Relaxed point defects in Ti3SiN2 (P63/mmc)

Each is one defect in a periodic cell, named by the atoms that it adds and removes. Nearby atoms may have rearranged, and its site needn't be the most stable one. Unless it was free, the lattice is the bulk crystal's, which may come from another functional.

One interstitial S atom (N36SSi18Ti54), relaxed in r2SCAN with the lattice free:
109
Lattice="-4.485 -7.7685 -0.0012 -8.9702 0.0001 -0.0012 -0.0022 -0.0013 -17.766" pbc="T T T"
Ti -8.984 -5.192 -17.764
Ti -4.502 -2.604 -17.752
Ti -5.992 -5.189 -17.747
Ti -3.011 -5.191 -17.744
Ti -7.486 -2.602 -17.747
Ti -1.513 -2.598 -17.725
Ti -5.996 -0.02 -17.744
Ti -3.002 -0.019 -17.725
Ti -0.021 -0.017 -17.707
N -11.975 -6.919 -16.507
N -8.993 -6.917 -16.533
N -5.993 -6.925 -16.512
N -10.482 -4.337 -16.533
N -7.489 -4.329 -16.534
N -4.499 -4.333 -16.524
N -8.989 -1.735 -16.513
N -5.998 -1.737 -16.524
N -3.002 -1.738 -16.525
Ti -7.486 -6.055 -15.357
Ti -8.982 -3.463 -15.357
Ti -10.473 -6.052 -15.347
Ti -4.519 -6.048 -15.302
Ti -5.987 -3.462 -15.34
Ti -3.014 -3.456 -15.345
Ti -7.493 -0.897 -15.302
Ti -4.496 -0.889 -15.345
Ti -1.52 -0.882 -15.286
Si -7.574 -7.738 -13.301
N -10.465 -6.047 -13.322
Si -8.853 -5.116 -13.335
Si -6.083 -5.137 -13.336
Si -3.07 -5.098 -13.306
Si -10.484 -2.698 -13.301
Si -7.486 -2.707 -13.336
Si -4.469 -2.585 -13.302
Si -5.946 -0.117 -13.306
Si -8.974 -0.007 -13.312
Ti -4.673 -5.96 -11.39
Ti -7.493 -1.074 -11.39
Ti -7.484 -6.036 -11.251
Ti -10.29 -5.946 -11.33
Ti -8.965 -3.471 -11.251
Ti -6.004 -3.471 -11.274
Ti -1.526 -0.886 -11.302
Ti -3.014 -3.45 -11.244
Ti -4.491 -0.893 -11.244
S -11.972 -6.917 -10.185
N -6.009 -6.93 -10.066
N -4.501 -4.318 -10.057
N -9.002 -1.746 -10.066
N -5.986 -1.746 -10.057
N -3.001 -1.738 -10.054
N -8.969 -6.918 -10.04
N -10.471 -4.315 -10.04
N -7.486 -4.327 -10.043
Ti -10.471 -2.602 -8.856
Ti -2.999 -0.006 -8.855
Ti -8.974 -5.186 -8.802
Ti -5.989 -5.188 -8.831
Ti -7.483 -2.6 -8.831
Ti -4.513 -2.61 -8.834
Ti -0.109 -0.068 -8.754
Ti -3.006 -5.086 -8.717
Ti -5.903 -0.068 -8.717
N -7.485 -6.061 -7.595
N -4.508 -6.053 -7.589
N -10.469 -6.049 -7.579
N -8.987 -3.459 -7.595
N -5.99 -3.464 -7.595
N -3 -3.437 -7.571
N -7.492 -0.885 -7.589
N -4.472 -0.887 -7.571
N -1.527 -0.887 -7.573
Ti -11.974 -6.918 -6.412
Ti -8.98 -6.908 -6.383
Ti -5.994 -6.905 -6.394
Ti -10.468 -4.33 -6.383
Ti -7.484 -4.326 -6.406
Ti -4.508 -4.331 -6.388
Ti -8.973 -1.746 -6.394
Ti -6.001 -1.746 -6.388
Ti -3.002 -1.738 -6.405
Si -8.961 -5.179 -4.391
Si -6.006 -5.187 -4.39
Si -3.01 -5.207 -4.391
Si -7.491 -2.615 -4.39
Si -4.5 -2.603 -4.387
Si -1.502 -2.59 -4.387
Si -6.01 -0.01 -4.391
Si -2.99 -0.013 -4.387
Si -0.012 -0.012 -4.39
Ti -11.975 -6.919 -2.382
Ti -8.984 -6.917 -2.398
Ti -5.993 -6.916 -2.388
Ti -10.478 -4.329 -2.398
Ti -7.486 -4.327 -2.39
Ti -4.5 -4.329 -2.395
Ti -8.982 -1.739 -2.388
Ti -5.995 -1.74 -2.395
Ti -3.003 -1.739 -2.39
N -10.481 -6.056 -1.204
N -7.487 -6.06 -1.201
N -4.498 -6.06 -1.193
N -8.987 -3.462 -1.201
N -5.993 -3.465 -1.203
N -3.001 -3.466 -1.199
N -7.492 -0.873 -1.193
N -4.498 -0.874 -1.199
N -1.505 -0.874 -1.197

One interstitial Zn atom (N36Si18Ti54Zn), relaxed in r2SCAN with the lattice free:
109
Lattice="4.4708 7.7437 0 4.4708 -7.7437 0 0 -0.0001 -17.8112" pbc="T T T"
Ti 5.944 -5.16 -17.778
Ti 4.457 -2.569 -17.778
Ti 7.445 -2.576 -17.778
Ti 2.962 0.006 -17.776
Ti 5.949 0.001 -17.764
Ti 8.932 0.001 -17.776
Ti 4.453 2.59 -17.764
Ti 7.443 2.591 -17.764
Ti 5.952 5.174 -17.776
N 4.46 -4.291 -16.55
N 2.969 -1.714 -16.556
N 5.952 -1.719 -16.55
N 1.477 0.867 -16.556
N 2.963 3.447 -16.55
N 4.458 6.028 -16.556
N 4.455 0.863 -16.545
N 7.444 0.866 -16.545
N 5.947 3.453 -16.545
Ti 4.458 -6.014 -15.356
Ti 2.971 -3.433 -15.354
Ti 5.949 -3.435 -15.361
Ti 1.478 -0.854 -15.369
Ti 4.461 -0.855 -15.356
Ti 7.439 -0.858 -15.354
Ti 2.964 1.729 -15.354
Ti 4.456 4.307 -15.356
Ti 5.949 1.727 -15.349
Si 5.94 -5.15 -13.35
Si 4.468 -2.57 -13.35
Si 7.438 -2.585 -13.35
Si 2.966 0.002 -13.35
Si 5.949 0.007 -13.35
Si 8.935 0.007 -13.35
Si 4.459 2.587 -13.35
Si 7.438 2.588 -13.35
Si 5.946 5.173 -13.35
Ti 5.949 1.727 -11.352
Ti 4.458 -6.014 -11.344
Ti 2.971 -3.433 -11.347
Ti 5.949 -3.435 -11.34
Ti 1.478 -0.854 -11.331
Ti 4.461 -0.855 -11.344
Ti 7.439 -0.858 -11.347
Ti 2.964 1.729 -11.347
Ti 4.456 4.307 -11.344
N 4.455 0.863 -10.155
N 7.444 0.866 -10.155
N 5.947 3.453 -10.155
N 4.46 -4.291 -10.15
N 2.969 -1.714 -10.145
N 5.952 -1.719 -10.15
N 1.477 0.867 -10.145
N 2.963 3.447 -10.15
N 4.458 6.028 -10.145
Ti 5.944 -5.16 -8.923
Ti 4.457 -2.569 -8.923
Ti 7.445 -2.576 -8.923
Ti 2.962 0.006 -8.924
Ti 5.949 0.001 -8.936
Ti 8.932 0.001 -8.924
Ti 4.453 2.59 -8.936
Ti 7.443 2.591 -8.936
Ti 5.952 5.174 -8.924
N 4.455 -6.012 -7.698
N 2.977 -3.415 -7.707
N 5.949 -3.435 -7.67
N 1.478 -0.854 -7.7
N 4.464 -0.853 -7.698
N 7.452 -0.872 -7.707
N 2.946 1.725 -7.707
N 5.949 1.727 -7.74
N 4.456 4.303 -7.698
Ti 4.473 0.899 -6.564
Ti 7.404 0.864 -6.564
Ti 5.969 3.419 -6.564
Ti 4.439 -4.289 -6.465
Ti 2.987 -1.711 -6.477
Ti 5.964 -1.7 -6.465
Ti 1.465 0.882 -6.477
Ti 2.973 3.428 -6.465
Ti 4.452 6.011 -6.477
Si 5.833 -5.067 -4.445
Si 2.075 -3.086 -4.445
Si 4.593 -2.519 -4.445
Zn 1.478 -0.854 -4.445
Si 8.188 -0.255 -4.445
Si 5.642 0.017 -4.445
Si 3.112 0.779 -4.445
Si 7.583 2.317 -4.445
Si 4.621 2.848 -4.445
Si 2.949 5.024 -4.445
Ti 4.439 -4.289 -2.424
Ti 2.987 -1.711 -2.412
Ti 5.964 -1.7 -2.424
Ti 1.465 0.882 -2.412
Ti 2.973 3.428 -2.424
Ti 4.452 6.011 -2.412
Ti 4.473 0.899 -2.325
Ti 7.404 0.864 -2.325
Ti 5.969 3.419 -2.325
N 4.455 -6.012 -1.192
N 2.977 -3.415 -1.182
N 5.949 -3.435 -1.219
N 1.478 -0.854 -1.189
N 4.464 -0.853 -1.192
N 7.452 -0.872 -1.182
N 2.946 1.725 -1.182
N 4.456 4.303 -1.192
N 5.949 1.727 -1.149
